Relaxed surfaces of Sc2SnO (Pnma)

Miller indices refer to the conventional cell with roughly a = 9.9 Å, b = 3.4 Å, c = 9.3 Å. A slab's termination, or an adsorbate's site, needn't be the most stable one. Unless it was free, the lattice is the bulk crystal's, which may come from another functional.

A (210) slab with N added as an adsorbate (1 N, 12 O, 24 Sc and 12 Sn atoms), relaxed in RPBE with the first 26 atoms held:
49
Lattice="9.3984 0 0 0 12.1302 0 0 0 22.1277" pbc="T T F"
O 0.938 3.46 6.112
O 3.761 9.525 6.112
Sn 3.599 0.971 6.734
Sn 1.101 7.036 6.734
Sc 2.657 4.254 6.759
Sc 2.042 10.319 6.759
Sc 8.781 4.537 6.901
Sc 5.317 10.602 6.901
Sc 0.605 1.627 7.003
Sc 4.094 7.693 7.003
Sn 5.781 5.17 7.091
Sn 8.317 11.236 7.091
Sc 6.319 2.156 7.539
Sc 7.779 8.221 7.539
O 8.277 2.682 7.686
O 5.821 8.747 7.686
O 0.983 1.552 9.036
O 3.717 7.617 9.036
Sn 1.067 5.203 9.293
Sn 3.632 11.269 9.293
Sc 2.793 2.273 9.533
Sc 1.906 8.338 9.533
Sc 8.761 2.619 9.811
Sc 4.062 5.671 9.816
Sc 5.336 8.684 9.811
Sc 0.637 11.736 9.816
Sc 7.492 6.015 10.081
Sc 6.49 0.014 10.26
Sn 5.784 3.119 10.349
Sn 8.317 9.167 10.343
O 5.691 6.751 10.577
O 8.423 0.676 10.689
O 3.609 5.593 11.908
O 1.258 11.682 11.952
Sc 1.687 6.236 12.128
N 5.672 11.682 12.096
Sc 3.483 11.916 12.114
Sn 1.06 3.251 12.462
Sc 8.989 0.634 12.642
Sc 5.341 6.631 12.616
Sn 3.496 8.94 12.64
Sc 4.063 3.761 12.689
Sc 0.648 9.858 12.712
Sc 7.465 4.164 12.854
Sn 8.323 7.302 12.899
Sc 6.717 10.112 12.893
Sn 5.901 1.46 13.228
O 5.659 4.784 13.501
O 8.495 10.948 13.484

A (210) slab with N added as an adsorbate (1 N, 12 O, 24 Sc and 12 Sn atoms), relaxed in RPBE with the first 26 atoms held:
49
Lattice="9.3984 0 0 0 12.1302 0 0 0 22.1277" pbc="T T F"
O 0.938 3.46 6.112
O 3.761 9.525 6.112
Sn 3.599 0.971 6.734
Sn 1.101 7.036 6.734
Sc 2.657 4.254 6.759
Sc 2.042 10.319 6.759
Sc 8.781 4.537 6.901
Sc 5.317 10.602 6.901
Sc 0.605 1.627 7.003
Sc 4.094 7.693 7.003
Sn 5.781 5.17 7.091
Sn 8.317 11.236 7.091
Sc 6.319 2.156 7.539
Sc 7.779 8.221 7.539
O 8.277 2.682 7.686
O 5.821 8.747 7.686
O 0.983 1.552 9.036
O 3.717 7.617 9.036
Sn 1.067 5.203 9.293
Sn 3.632 11.269 9.293
Sc 2.793 2.273 9.533
Sc 1.906 8.338 9.533
Sc 8.761 2.619 9.811
Sc 4.062 5.671 9.816
Sc 5.336 8.684 9.811
Sc 0.637 11.736 9.816
Sc 7.475 5.995 10.081
Sn 5.768 3.109 10.343
Sc 6.549 12.095 10.272
Sn 8.337 9.119 10.371
O 8.426 0.706 10.568
O 5.682 6.746 10.598
O 3.564 5.619 11.923
O 1.103 11.639 11.939
Sc 3.019 0.095 12.099
Sc 1.601 6.12 12.087
N 6.547 11.85 12.275
Sn 1.057 3.073 12.507
Sc 8.605 0.403 12.633
Sc 5.309 6.65 12.628
Sn 3.638 9.156 12.567
Sc 4.021 3.764 12.651
Sc 0.705 9.751 12.746
Sc 7.397 4.103 12.9
Sn 8.325 7.197 12.917
Sc 6.838 10.001 13.005
Sn 5.756 1.447 13.288
O 5.611 4.794 13.495
O 8.624 10.719 13.676

A (210) slab with N added as an adsorbate (1 N, 12 O, 24 Sc and 12 Sn atoms), relaxed in RPBE with the first 26 atoms held:
49
Lattice="9.3984 0 0 0 12.1302 0 0 0 22.1277" pbc="T T F"
O 0.938 3.46 6.112
O 3.761 9.525 6.112
Sn 3.599 0.971 6.734
Sn 1.101 7.036 6.734
Sc 2.657 4.254 6.759
Sc 2.042 10.319 6.759
Sc 8.781 4.537 6.901
Sc 5.317 10.602 6.901
Sc 0.605 1.627 7.003
Sc 4.094 7.693 7.003
Sn 5.781 5.17 7.091
Sn 8.317 11.236 7.091
Sc 6.319 2.156 7.539
Sc 7.779 8.221 7.539
O 8.277 2.682 7.686
O 5.821 8.747 7.686
O 0.983 1.552 9.036
O 3.717 7.617 9.036
Sn 1.067 5.203 9.293
Sn 3.632 11.269 9.293
Sc 2.793 2.273 9.533
Sc 1.906 8.338 9.533
Sc 8.761 2.619 9.811
Sc 4.062 5.671 9.816
Sc 5.336 8.684 9.811
Sc 0.637 11.736 9.816
Sc 7.493 5.994 10.133
Sc 6.633 12.068 10.093
Sn 5.815 3.113 10.276
Sn 8.329 9.146 10.343
O 8.43 0.685 10.604
O 5.675 6.727 10.604
N 2.714 2.179 11.62
O 3.541 5.529 11.881
O 1.107 11.698 11.952
Sc 3.094 0.218 12.085
Sc 1.651 6.248 12.093
Sn 3.573 9.121 12.504
Sc 8.749 0.561 12.647
Sn 0.913 3.26 12.61
Sc 3.955 3.6 12.592
Sc 5.267 6.576 12.624
Sc 0.627 9.832 12.723
Sc 7.22 3.917 12.903
Sn 8.275 7.299 12.902
Sc 6.722 10.095 12.889
Sn 5.851 1.176 12.952
O 5.562 4.748 13.507
O 8.458 10.861 13.538

A (210) slab (12 O, 24 Sc and 12 Sn atoms), relaxed in RPBE with the first 26 atoms held:
48
Lattice="9.3984 0 0 0 12.1302 0 0 0 22.1277" pbc="T T F"
O 0.938 3.46 6.112
O 3.761 9.525 6.112
Sn 3.599 0.971 6.734
Sn 1.101 7.036 6.734
Sc 2.657 4.254 6.759
Sc 2.042 10.319 6.759
Sc 8.781 4.537 6.901
Sc 5.317 10.602 6.901
Sc 0.605 1.627 7.003
Sc 4.094 7.693 7.003
Sn 5.781 5.17 7.091
Sn 8.317 11.236 7.091
Sc 6.319 2.156 7.539
Sc 7.779 8.221 7.539
O 8.277 2.682 7.686
O 5.821 8.747 7.686
O 0.983 1.552 9.036
O 3.717 7.617 9.036
Sn 1.067 5.203 9.293
Sn 3.632 11.269 9.293
Sc 2.793 2.273 9.533
Sc 1.906 8.338 9.533
Sc 8.761 2.619 9.811
Sc 4.062 5.671 9.816
Sc 5.336 8.684 9.811
Sc 0.637 11.736 9.816
Sc 7.49 6.013 10.097
Sc 6.605 12.079 10.093
Sn 5.764 3.085 10.334
Sn 8.332 9.151 10.333
O 8.413 0.675 10.592
O 5.68 6.738 10.594
O 3.573 5.611 11.939
O 1.12 11.677 11.942
Sc 3.079 0.07 12.086
Sc 1.615 6.139 12.088
Sn 1.075 3.126 12.537
Sn 3.614 9.19 12.533
Sc 8.789 0.601 12.624
Sc 5.3 6.666 12.625
Sc 4.077 3.756 12.726
Sc 0.614 9.821 12.727
Sn 5.798 1.258 12.893
Sc 7.351 4.041 12.87
Sn 8.295 7.32 12.891
Sc 6.738 10.101 12.866
O 5.631 4.834 13.516
O 8.456 10.898 13.514
